Relaxed surfaces of Sc4AgAlSi4 (P4/m)

Miller indices refer to the conventional cell with roughly a = 6.6 Å, c = 4.0 Å. A slab's termination, or an adsorbate's site, needn't be the most stable one. Unless it was free, the lattice is the bulk crystal's, which may come from another functional.

A (100) slab (2 Ag, 2 Al, 8 Sc and 8 Si atoms), relaxed in r2SCAN with the first 7 atoms held:
20
Lattice="4.0201 0 0 0 6.612 0 0 0 27.2992" pbc="T T F"
Si 2.01 5.787 11.582
Sc 0 1.172 11.894
Sc 0 4.444 12.89
Si 2.01 2.48 13.237
Ag 2.01 0 14.062
Si 2.01 4.132 14.887
Sc 0 2.168 15.234
Ag 2.01 6.376 7.679
Si 2.01 3.912 8.247
Sc 0 2.192 8.65
Sc 0 5.321 9.606
Si 2.01 0.855 9.954
Al 2.01 3.31 10.741
Sc 0 5.447 16.246
Si 2.01 0.811 16.546
Al 2.01 3.319 17.36
Si 2.01 5.806 18.281
Sc 0 1.228 18.545
Sc 0 4.328 19.389
Si 2.01 2.607 19.777

A (100) slab (4 Ag, 4 Al, 16 Sc and 16 Si atoms), relaxed in r2SCAN:
40
Lattice="4.0201 0 0 0 13.2241 0 0 0 28.1241" pbc="T T F"
Ag 2.01 13.019 7.694
Si 2.01 10.548 8.248
Si 2.01 3.985 8.331
Sc 0 2.238 8.693
Sc 0 8.857 8.687
Sc 0 5.363 9.563
Sc 0 11.951 9.618
Si 2.01 7.403 9.82
Si 2.01 0.866 9.967
Al 2.01 9.906 10.739
Al 2.01 3.317 10.761
Si 2.01 5.812 11.568
Si 2.01 12.401 11.597
Sc 0 1.168 11.894
Sc 0 7.796 11.857
Sc 0 4.448 12.879
Sc 0 11.041 12.879
Si 2.01 2.475 13.25
Si 2.01 9.091 13.238
Ag 2.01 6.624 14.039
Ag 2.01 13.212 14.085
Si 2.01 4.137 14.875
Si 2.01 10.745 14.886
Sc 0 2.164 15.245
Sc 0 8.795 15.245
Sc 0 5.444 16.23
Sc 0 12.04 16.267
Si 2.01 7.435 16.527
Si 2.01 0.8 16.556
Al 2.01 3.295 17.363
Al 2.01 9.93 17.385
Si 2.01 5.746 18.157
Si 2.01 12.433 18.304
Sc 0 7.885 18.506
Sc 0 1.249 18.561
Sc 0 4.374 19.431
Sc 0 10.979 19.437
Si 2.01 2.627 19.793
Si 2.01 9.288 19.877
Ag 2.01 6.817 20.43

A (201) slab (5 Ag, 5 Al, 20 Sc and 20 Si atoms), relaxed in r2SCAN:
50
Lattice="6.612 0 0 0 10.4099 0 0 0 26.3901" pbc="T T F"
Si 5.748 0.045 7.382
Si 4.22 5.256 7.393
Sc 5.411 7.659 7.742
Sc 4.413 2.377 7.789
Al 3.342 9.932 8.113
Ag 6.59 4.838 8.305
Sc 1.186 1.693 8.528
Si 2.474 4.148 8.537
Sc 2.236 6.956 8.482
Si 0.863 9.324 8.539
Si 5.786 3.063 10.006
Si 4.121 8.318 10
Sc 5.458 0.277 10.267
Sc 4.406 5.462 10.308
Al 3.286 2.563 10.624
Ag 6.602 7.822 10.66
Sc 1.192 4.822 11.021
Sc 2.164 10.06 11.021
Si 0.825 2.02 11.277
Si 2.473 7.246 11.265
Si 4.126 0.986 12.555
Si 5.791 6.192 12.552
Sc 5.451 3.388 12.805
Sc 4.433 8.558 12.852
Ag 0 0.458 13.195
Al 3.306 5.663 13.195
Sc 2.179 2.768 13.538
Sc 1.161 7.937 13.585
Si 0.821 5.133 13.838
Si 2.486 10.339 13.835
Si 4.139 4.08 15.125
Si 5.788 9.306 15.113
Sc 4.448 1.266 15.369
Sc 5.42 6.504 15.369
Ag 0.01 3.503 15.73
Al 3.326 8.762 15.766
Sc 1.154 0.638 16.123
Sc 2.206 5.863 16.082
Si 2.491 3.007 16.39
Si 0.826 8.263 16.384
Si 5.749 2.001 17.851
Sc 4.376 4.37 17.908
Si 4.138 7.178 17.853
Sc 5.426 9.633 17.862
Ag 0.022 6.488 18.085
Al 3.27 1.393 18.277
Sc 1.201 3.666 18.648
Sc 2.199 8.949 18.601
Si 0.864 0.871 19.008
Si 2.392 6.069 18.997

A (130) slab (5 Ag, 5 Al, 20 Sc and 20 Si atoms), relaxed in r2SCAN:
50
Lattice="4.0201 0 0 0 20.9091 0 0 0 24.3088" pbc="T T F"
Si 2.01 19.003 7.59
Sc 0 4.252 7.704
Sc 0 8.028 7.791
Si 2.01 9.842 7.885
Si 2.01 15.134 7.882
Al 2.01 2.115 8.063
Ag 2.01 12.476 8.059
Sc 0 17.168 8.093
Si 2.01 6.176 8.281
Sc 0 20.695 8.268
Si 2.01 4.168 9.562
Sc 0 10.679 9.628
Sc 0 14.271 9.691
Al 2.01 8.381 10.03
Si 2.01 16.185 9.987
Si 2.01 0.489 10.054
Ag 2.01 18.806 10.117
Sc 0 2.486 10.434
Sc 0 5.979 10.428
Si 2.01 12.56 10.63
Si 2.01 10.472 11.661
Sc 0 16.967 11.756
Sc 0 20.506 11.903
Si 2.01 6.812 12.131
Si 2.01 1.552 12.178
Ag 2.01 4.182 12.154
Al 2.01 14.636 12.154
Sc 0 8.767 12.406
Sc 0 12.305 12.553
Si 2.01 18.801 12.648
Si 2.01 16.713 13.679
Sc 0 2.385 13.881
Sc 0 5.878 13.874
Ag 2.01 10.466 14.192
Si 2.01 7.874 14.255
Si 2.01 13.088 14.322
Al 2.01 20.892 14.278
Sc 0 15.002 14.618
Si 2.01 4.196 14.747
Sc 0 18.594 14.681
Si 2.01 2.188 16.027
Sc 0 8.577 16.041
Al 2.01 6.249 16.246
Sc 0 12.105 16.216
Ag 2.01 16.797 16.25
Si 2.01 14.138 16.426
Si 2.01 19.431 16.424
Sc 0 0.335 16.517
Sc 0 4.111 16.605
Si 2.01 10.27 16.719

A (211) slab (10 Ag, 10 Al, 40 Sc and 40 Si atoms), relaxed in r2SCAN:
100
Lattice="10.1784 0 0 4.7635 14.4983 0 0 0 26.8101" pbc="T T F"
Ag 0.966 1.744 7.956
Si 4.657 4.292 8.156
Si 12.097 11.531 8.187
Si 11.503 6.141 8.291
Si 8.838 13.307 8.292
Sc 6.797 5.953 8.371
Sc 14.273 13.155 8.381
Sc 3.845 1.653 8.604
Sc 11.272 8.916 8.619
Al 3.956 10.135 8.739
Sc 6.88 11.278 8.745
Si 8.71 1.371 8.778
Al 6.675 2.921 8.755
Sc 9.566 4.086 8.765
Si 6.066 8.616 8.809
Si 9.339 6.799 8.851
Si 6.681 13.985 8.85
Sc 3.814 6.871 9.054
Sc 11.297 14.123 9.073
Ag 2.365 4.154 9.628
Ag 9.906 11.522 9.829
Sc 8.381 8.732 10.566
Sc 0.948 1.455 10.68
Si 5.614 1.652 10.73
Si 6.095 7.14 10.708
Si 13.069 8.897 10.724
Si 13.592 14.386 10.698
Sc 5.331 4.485 10.963
Al 8.271 5.657 11.025
Sc 12.803 11.733 10.977
Al 5.568 12.891 11.016
Sc 11.158 6.795 11.082
Sc 8.466 14.065 11.102
Si 3.46 2.376 11.302
Si 10.428 4.157 11.325
Si 10.906 9.614 11.296
Si 7.73 11.41 11.302
Sc 8.137 2.524 11.456
Sc 5.414 9.78 11.453
Ag 3.965 7.07 12.19
Ag 11.447 14.314 12.2
Sc 2.526 4.341 12.982
Sc 9.996 11.592 13.008
Si 10.404 2.676 13.125
Si 7.188 4.485 13.113
Si 7.69 9.921 13.093
Si 4.479 11.735 13.11
Sc 9.659 0.047 13.335
Sc 6.94 7.298 13.327
Al 2.398 1.225 13.425
Al 9.837 8.461 13.385
Sc 5.294 2.388 13.483
Sc 12.754 9.639 13.475
Si 5.046 5.2 13.697
Si 12.009 7.01 13.685
Si 12.519 12.449 13.7
Si 9.308 14.263 13.717
Sc 9.709 5.345 13.828
Sc 7.002 12.592 13.802
Ag 8.269 2.616 14.62
Ag 5.551 9.87 14.61
Sc 4.098 7.162 15.354
Sc 11.584 14.404 15.357
Si 1.328 0.071 15.514
Si 11.984 5.528 15.485
Si 8.774 7.309 15.508
Si 9.268 12.774 15.508
Sc 1.076 2.891 15.728
Sc 8.532 10.119 15.708
Al 3.964 4.029 15.785
Sc 6.903 5.201 15.847
Al 11.43 11.293 15.794
Sc 4.195 12.451 15.833
Si 9.344 0.788 16.086
Si 6.139 2.546 16.102
Si 6.621 8.034 16.08
Sc 11.286 8.231 16.131
Si 3.405 9.798 16.112
Sc 3.853 0.953 16.244
Ag 7.092 12.662 16.981
Ag 9.869 5.532 17.182
Sc 5.701 10.061 17.737
Sc 8.42 2.815 17.756
Si 6.168 1.069 18.001
Si 2.896 2.887 17.959
Sc 2.668 5.6 18.045
Si 3.525 8.314 18.032
Si 10.317 10.199 17.96
Al 5.559 6.764 18.055
Sc 10.118 12.906 18.065
Al 13.042 14.049 18.071
Sc 0.963 0.77 18.191
Sc 8.389 8.033 18.206
Sc 5.437 3.733 18.439
Sc 12.903 11.029 18.429
Si 10.91 3.544 18.519
Si 8.16 10.877 18.518
Si 4.901 12.653 18.623
Si 7.578 5.393 18.654
Ag 11.269 7.942 18.854

A (121) slab (10 Ag, 10 Al, 40 Sc and 40 Si atoms), relaxed in r2SCAN:
100
Lattice="10.1784 0 0 -4.7635 14.4983 0 0 0 26.8101" pbc="T T F"
Al 1.993 11.536 7.649
Si 3.014 1.471 8.2
Si 5.761 8.709 8.2
Si 5.203 14.204 8.249
Si 2.512 6.959 8.265
Sc 0.442 14.345 8.348
Sc -2.241 7.053 8.364
Sc 4.846 11.326 8.611
Sc 8.14 1.779 8.738
Sc 2.183 4.107 8.66
Sc 0.728 9.046 8.683
Si 7.18 4.423 8.828
Si 0.338 6.309 8.815
Ag -2.273 10.043 8.848
Si -0.263 11.692 8.78
Si 3.006 13.536 8.758
Ag 5.153 2.811 8.861
Sc 4.969 6.185 9.126
Sc -2.518 13.445 9.127
Al 0.817 1.636 9.663
Al 3.567 8.86 9.693
Sc -0.643 4.269 10.47
Sc 2.069 11.542 10.631
Si 7.23 5.905 10.721
Si -3.455 11.424 10.722
Si -0.253 13.166 10.72
Si 4.004 4.178 10.752
Ag 6.698 0.122 11.036
Sc 3.663 1.32 10.978
Ag -0.751 7.385 11.036
Sc 6.391 8.56 10.972
Sc 2.195 6.304 11.065
Sc 4.904 13.55 11.062
Si 8.847 1.65 11.32
Si 1.85 3.472 11.328
Si 1.365 8.908 11.325
Si 4.575 10.716 11.318
Sc 6.536 3.309 11.472
Sc -0.935 10.577 11.462
Al 5.091 6.033 12.226
Al -2.384 13.285 12.22
Sc 0.948 1.468 12.958
Sc 3.654 8.715 12.951
Si 5.605 1.332 13.094
Si 8.833 3.164 13.085
Si -1.87 8.576 13.088
Si 1.365 10.404 13.104
Ag 0.773 4.637 13.379
Sc 7.997 5.762 13.356
Ag 3.522 11.852 13.431
Sc 0.526 13.022 13.352
Sc 3.769 3.466 13.458
Sc 6.476 10.727 13.454
Si 3.454 0.658 13.716
Si 2.93 6.085 13.706
Si 6.165 7.913 13.722
Si 5.641 13.324 13.725
Sc 8.111 0.522 13.852
Sc 0.641 7.773 13.86
Al 6.679 3.204 14.59
Al -0.796 10.455 14.584
Sc 5.23 5.911 15.348
Sc -2.24 13.179 15.338
Si 0.212 0.34 15.49
Si -0.28 5.773 15.493
Si 2.93 7.581 15.485
Si 2.445 13.016 15.482
Sc -0.608 2.939 15.748
Sc 2.101 10.184 15.745
Sc 5.396 0.67 15.832
Ag 2.361 1.868 15.774
Sc -2.096 7.928 15.838
Ag 5.047 9.104 15.774
Si 4.548 3.322 16.091
Si 7.751 5.065 16.088
Si -2.935 10.583 16.089
Si 0.291 12.31 16.058
Sc 2.227 4.946 16.179
Sc 4.938 12.219 16.34
Al 8.242 0.354 17.147
Al 0.728 7.629 17.118
Sc 6.814 3.044 17.683
Sc -0.674 10.304 17.684
Ag -0.858 13.677 17.949
Si 4.558 4.797 18.03
Ag 6.568 6.446 17.962
Si 3.958 10.18 17.995
Si -2.885 12.066 17.982
Sc 0.918 0.211 18.072
Si 1.289 2.953 18.052
Sc 3.568 7.443 18.127
Sc -0.551 5.162 18.199
Sc 2.112 12.381 18.15
Sc 6.536 9.436 18.446
Sc 3.853 2.143 18.462
Si 1.783 9.53 18.546
Si 6.045 0.519 18.611
Si 9.27 2.284 18.561
Si -1.466 7.78 18.61
Al 2.302 4.953 19.161

A (310) slab (5 Ag, 5 Al, 20 Sc and 20 Si atoms), relaxed in r2SCAN:
50
Lattice="4.0201 0 0 0 20.9091 0 0 0 24.312" pbc="T T F"
Si 2.01 18.795 7.479
Sc 0 12.261 7.697
Sc 0 8.595 7.827
Si 2.01 1.707 7.864
Si 2.01 6.801 7.949
Ag 2.01 14.597 8.098
Sc 0 20.586 8.076
Al 2.01 4.242 8.226
Si 2.01 10.444 8.324
Sc 0 17.184 8.337
Si 2.01 12.468 9.548
Sc 0 2.561 9.675
Sc 0 5.929 9.669
Si 2.01 0.643 9.987
Si 2.01 16.277 10.008
Al 2.01 18.89 9.972
Ag 2.01 8.357 10.136
Sc 0 14.21 10.343
Sc 0 10.772 10.536
Si 2.01 4.184 10.726
Sc 0 20.572 11.619
Si 2.01 6.269 11.736
Sc 0 17.153 11.757
Si 2.01 15.168 12.094
Ag 2.01 2.091 12.156
Si 2.01 9.922 12.218
Al 2.01 12.545 12.156
Sc 0 7.938 12.555
Si 2.01 18.821 12.576
Sc 0 4.519 12.693
Si 2.01 -0.002 13.586
Sc 0 14.319 13.776
Sc 0 10.881 13.969
Ag 2.01 16.734 14.176
Si 2.01 3.539 14.325
Al 2.01 6.201 14.34
Si 2.01 8.814 14.304
Sc 0 1.621 14.637
Sc 0 19.162 14.643
Si 2.01 12.623 14.764
Sc 0 7.907 15.975
Si 2.01 14.647 15.988
Al 2.01 20.849 16.086
Sc 0 4.505 16.236
Ag 2.01 10.493 16.214
Si 2.01 2.475 16.448
Si 2.01 18.29 16.363
Sc 0 16.496 16.485
Sc 0 12.83 16.615
Si 2.01 6.296 16.833

A (120) slab (8 Ag, 8 Al, 32 Sc and 32 Si atoms), relaxed in r2SCAN:
80
Lattice="4.0201 0 0 0 29.5699 0 0 0 26.8547" pbc="T T F"
Sc 0 27.22 7.628
Al 2.01 25.034 7.691
Sc 0 22.851 7.793
Sc 0 1.38 8.123
Sc 0 16.367 8.197
Si 2.01 3.163 8.424
Si 2.01 29.057 8.419
Si 2.01 14.554 8.615
Si 2.01 18.158 8.607
Ag 2.01 5.769 8.944
Si 2.01 8.447 9.134
Ag 2.01 20.705 9.159
Si 2.01 12.287 9.304
Si 2.01 26.908 9.442
Si 2.01 23.231 9.494
Sc 0 10.419 9.644
Sc 0 25.155 10.143
Sc 0 3.775 10.263
Al 2.01 1.45 10.396
Sc 0 13.909 10.414
Sc 0 18.722 10.447
Al 2.01 16.349 10.486
Sc 0 28.605 10.53
Sc 0 7.348 10.82
Sc 0 22.119 11.188
Si 2.01 9.223 11.356
Si 2.01 5.513 11.492
Si 2.01 20.344 11.745
Si 2.01 23.996 11.733
Ag 2.01 11.829 11.854
Ag 2.01 26.623 12.042
Si 2.01 3.307 12.247
Si 2.01 14.418 12.316
Si 2.01 29.197 12.314
Si 2.01 18.121 12.452
Sc 0 1.537 12.831
Sc 0 16.323 12.898
Sc 0 9.793 13.221
Sc 0 4.991 13.346
Al 2.01 7.412 13.253
Sc 0 24.579 13.509
Sc 0 19.777 13.634
Al 2.01 22.158 13.601
Sc 0 13.247 13.957
Sc 0 28.033 14.023
Si 2.01 11.449 14.403
Si 2.01 0.373 14.541
Si 2.01 15.152 14.539
Si 2.01 26.263 14.607
Ag 2.01 2.947 14.813
Ag 2.01 17.741 15
Si 2.01 5.574 15.122
Si 2.01 9.226 15.11
Si 2.01 24.057 15.363
Si 2.01 20.347 15.499
Sc 0 7.451 15.667
Sc 0 22.222 16.034
Sc 0 0.965 16.325
Sc 0 10.848 16.407
Al 2.01 13.221 16.369
Sc 0 15.661 16.441
Al 2.01 28.12 16.458
Sc 0 25.795 16.592
Sc 0 4.415 16.711
Sc 0 19.151 17.211
Si 2.01 2.662 17.413
Si 2.01 6.339 17.361
Si 2.01 17.283 17.55
Ag 2.01 8.865 17.695
Si 2.01 21.123 17.721
Ag 2.01 23.801 17.911
Si 2.01 11.412 18.247
Si 2.01 15.016 18.24
Si 2.01 0.513 18.436
Si 2.01 26.406 18.431
Sc 0 13.203 18.657
Sc 0 28.19 18.732
Sc 0 6.719 19.061
Sc 0 2.35 19.227
Al 2.01 4.536 19.164

A (110) slab (3 Ag, 3 Al, 12 Sc and 12 Si atoms), relaxed in r2SCAN with the first 12 atoms held:
30
Lattice="4.0201 0 0 0 9.3508 0 0 0 28.4602" pbc="T T F"
Si 2.01 7.014 11.659
Sc 0 2.362 12.125
Ag 2.01 0 12.83
Al 2.01 4.675 12.83
Sc 0 6.989 13.534
Si 2.01 2.337 14
Sc 0 3.971 15.143
Sc 0 0.704 15.192
Si 2.01 5.846 15.168
Si 2.01 8.181 15.166
Si 2.01 2.339 16.335
Sc 0 7.038 16.801
Sc 0 7.252 7.571
Al 2.01 0.04 8.183
Ag 2.01 4.813 8.229
Sc 0 2.277 8.846
Si 2.01 7.116 9.315
Si 2.01 3.496 10.439
Si 2.01 1.169 10.456
Sc 0 5.393 10.486
Sc 0 8.652 10.56
Ag 2.01 4.658 17.46
Al 2.01 9.319 17.526
Sc 0 2.235 18.296
Si 2.01 6.955 18.716
Si 2.01 1.126 19.822
Si 2.01 3.471 19.774
Sc 0 8.597 19.95
Sc 0 5.312 19.958
Si 2.01 6.959 21.026

A (210) slab (8 Ag, 8 Al, 32 Sc and 32 Si atoms), relaxed in r2SCAN:
80
Lattice="4.0201 0 0 0 29.5699 0 0 0 26.728" pbc="T T F"
Al 2.01 28.165 7.68
Si 2.01 10.619 7.781
Si 2.01 25.608 7.783
Si 2.01 21.802 7.877
Si 2.01 6.867 7.957
Sc 0 8.715 8.291
Sc 0 23.641 8.253
Sc 0 0.487 8.922
Sc 0 15.447 8.899
Sc 0 20.324 8.923
Sc 0 5.436 9.043
Ag 2.01 17.788 9.017
Ag 2.01 2.962 9.119
Sc 0 11.851 9.317
Sc 0 26.695 9.428
Si 2.01 13.724 9.776
Si 2.01 9.97 9.996
Si 2.01 24.842 10.027
Si 2.01 28.458 10.163
Al 2.01 22.251 10.345
Al 2.01 7.395 10.422
Si 2.01 15.879 10.733
Si 2.01 19.685 10.708
Si 2.01 1.092 10.831
Si 2.01 4.859 10.837
Sc 0 17.695 11.31
Sc 0 2.893 11.431
Sc 0 9.342 11.796
Ag 2.01 11.864 11.784
Sc 0 24.158 11.801
Sc 0 14.297 11.887
Ag 2.01 26.615 11.937
Sc 0 29.102 12.063
Sc 0 20.8 12.33
Sc 0 5.982 12.444
Si 2.01 18.876 12.909
Si 2.01 7.76 13.031
Si 2.01 22.56 12.977
Si 2.01 4.072 13.059
Al 2.01 16.26 13.308
Al 2.01 1.482 13.42
Si 2.01 9.982 13.697
Si 2.01 13.67 13.669
Si 2.01 24.752 13.751
Si 2.01 28.436 13.819
Sc 0 11.76 14.284
Sc 0 26.512 14.398
Sc 0 18.21 14.665
Sc 0 3.445 14.841
Ag 2.01 20.697 14.791
Ag 2.01 5.878 14.944
Sc 0 8.4 14.932
Sc 0 23.154 14.927
Sc 0 14.849 15.297
Sc 0 0.047 15.418
Si 2.01 12.883 15.891
Si 2.01 16.65 15.897
Si 2.01 1.863 15.995
Si 2.01 27.627 16.02
Al 2.01 10.347 16.306
Al 2.01 25.061 16.383
Si 2.01 18.853 16.565
Si 2.01 7.772 16.732
Si 2.01 22.469 16.701
Si 2.01 4.018 16.952
Sc 0 20.617 17.3
Sc 0 5.891 17.411
Ag 2.01 14.78 17.609
Sc 0 12.306 17.685
Ag 2.01 29.524 17.711
Sc 0 2.295 17.829
Sc 0 17.255 17.806
Sc 0 26.988 17.805
Sc 0 9.027 18.437
Sc 0 23.671 18.475
Si 2.01 10.875 18.771
Si 2.01 7.123 18.947
Si 2.01 21.704 18.945
Si 2.01 25.51 18.851
Al 2.01 19.147 19.048
